Relaxed crystal structures

TeSe3O9 (Cc), relaxed in r2SCAN:
{"group": "Cc", "cell": {"a": 12.935, "b": 8.326, "c": 10.275, "beta": 135.71}, "sites": [["Te", "4a", 0, -0.0566, 0], ["Se", "4a", 0.074, 0.2531, 0.8427], ["Se", "4a", 0.1565, 0.2922, 0.2462], ["Se", "4a", 0.3238, 0.1433, 0.6599], ["O", "4a", 0.0299, 0.4193, 0.1717], ["O", "4a", 0.0587, 0.1014, 0.1817], ["O", "4a", 0.1019, 0.0631, 0.9497], ["O", "4a", 0.2004, 0.1573, 0.6852], ["O", "4a", 0.2494, 0.2951, 0.4947], ["O", "4a", 0.3125, 0.4926, 0.3046], ["O", "4a", 0.4665, 0.2447, 0.857], ["O", "4a", 0.4593, 0.1585, 0.3363], ["O", "4a", 0.451, 0.308, 0.1063]]}

Y(NO3)3 (R3), relaxed in r2SCAN:
{"group": "R3", "cell": {"a": 9.244, "c": 9.727}, "sites": [["Y", "3a", 0, 0, 0], ["N", "9b", 0.6863, 0.82, 0.8709], ["O", "9b", 0.708, 0.9228, 0.9634], ["O", "9b", 0.8103, 0.8092, 0.8317], ["O", "9b", 0.213, 0.061, 0.1545]]}
